Relaxed structures: In0.375Ga0.625As/In0.5625Ga0.4375P on In0.125Ga0.875As(001)

Each layer is strained to the substrate's lattice, and an alloy is one quasirandom cell.

Bulk In0.5625Ga0.4375P, strained in its (001) plane (7 Ga, 9 In and 16 P atoms), relaxed in r2SCAN+rVV10:
32
Lattice="8.0681 0 0 0 8.0681 0 0 0 11.335" pbc="T T T"
Ga 4.077 4.072 0.759
In 8.036 4.066 0.76
In 4.07 8.031 0.766
In 8.028 8.022 0.769
P 2.118 4.142 2.098
P 5.96 4.036 2.211
P 2.016 7.956 2.244
P 6.047 0.003 2.356
In 2.033 2.068 3.568
Ga 6.032 2.073 3.584
Ga 2.035 5.994 3.556
Ga 6.033 6.001 3.569
P -0.001 5.941 4.848
P 4.033 5.956 4.876
P 4.141 2.115 4.986
P 7.959 2.124 4.957
Ga 4.068 4.073 6.313
Ga 8.031 4.07 6.307
In 4.068 8.034 6.325
In 8.025 8.031 6.322
P 2.017 4.039 7.561
P 6.049 4.143 7.68
P 2.023 0.006 7.766
P 6.035 7.961 7.884
In 2.041 2.083 9.182
In 6.03 2.074 9.188
In 2.039 5.994 9.178
Ga 6.036 5.995 9.18
P 7.962 6.033 10.535
P 4.147 5.94 10.627
P 0.004 2.018 10.656
P 4.035 2.128 10.748

A superlattice of the two layers (24 As, 26 Ga, 22 In and 24 P atoms), relaxed in r2SCAN:
96
Lattice="8.0681 0 0 0 8.0681 0 0 0 34.7769" pbc="T T T"
Ga 4.049 4.082 0.689
Ga 8.051 4.09 0.666
Ga 4.049 8.011 0.702
In 8.051 8.02 0.692
As 2.013 4.121 2.064
As 6.053 4.143 2.097
As 2.121 7.974 2.181
As 5.945 7.958 2.215
In 2.057 2.052 3.64
In 6.012 2.054 3.642
Ga 2.052 6.008 3.626
Ga 6.017 6.009 3.664
As 0.009 6.041 5.002
As 4.026 5.945 5.123
As 0.001 2.005 5.184
As 4.033 2.122 5.305
In 0.003 4.072 6.713
Ga 4.032 4.077 6.724
In 0.003 8.01 6.72
In 4.032 8.025 6.721
As 2.118 4.054 8.238
As 5.952 4.056 8.235
As 2.018 8.06 8.355
As 6.051 8.059 8.351
Ga 2.051 2.057 9.687
Ga 6.018 2.057 9.686
Ga 2.051 6.022 9.69
Ga 6.019 6.022 9.689
As 0.001 5.956 11.021
As 0.002 2.125 11.055
As 4.034 6.047 11.124
As 4.033 2.019 11.159
Ga 0.002 4.066 12.539
Ga 4.032 4.058 12.549
Ga 4.033 8.039 12.55
In 0.004 8.052 12.555
As 6.05 4.103 13.942
As 2.019 4.111 13.953
As 5.942 7.99 14.047
As 2.129 7.983 14.059
In 2.064 2.046 15.538
In 6.006 2.045 15.538
Ga 2.06 6.013 15.498
Ga 6.012 6.013 15.467
As 8.054 6.061 16.822
As 4.056 5.944 16.965
As 0.001 1.987 17.073
As 4.034 2.117 17.214
In 8.049 4.1 18.53
Ga 4.054 4.101 18.598
In 4.053 7.995 18.602
In 8.044 7.981 18.6
P 2.099 4.154 19.932
P 5.973 4.066 20.009
P 2.014 7.947 20.096
P 6.049 8.05 20.171
In 2.028 2.071 21.396
Ga 6.037 2.078 21.383
Ga 2.03 5.991 21.406
Ga 6.037 6.001 21.408
P 8.064 5.944 22.695
P 4.036 5.954 22.715
P 4.148 2.118 22.801
P 7.953 2.125 22.782
Ga 4.07 4.069 24.146
Ga 8.03 4.068 24.142
In 4.071 8.04 24.159
In 8.025 8.038 24.161
P 2.017 4.037 25.397
P 6.05 4.14 25.516
P 2.024 0.01 25.607
P 6.037 7.964 25.726
In 2.039 2.088 27.026
In 6.037 2.077 27.03
In 2.036 5.993 27.021
Ga 6.039 5.991 27.019
P 7.959 6.018 28.391
P 0.004 2.033 28.509
P 4.149 5.936 28.466
P 4.038 2.134 28.584
Ga 4.077 4.071 29.941
In 4.074 8.036 29.927
In 8.022 8.025 29.937
In 8.029 4.063 29.984
P 2.137 4.141 31.302
P 5.932 4.03 31.431
P 2.018 7.957 31.395
P 6.044 0.013 31.525
In 2.052 2.044 32.745
Ga 2.058 6.018 32.732
Ga 6.005 2.051 32.805
Ga 6.014 6.026 32.751
P 0.004 5.949 33.983
P 7.977 2.123 34.126
P 4.033 6.05 34.1
P 4.115 2.011 34.244
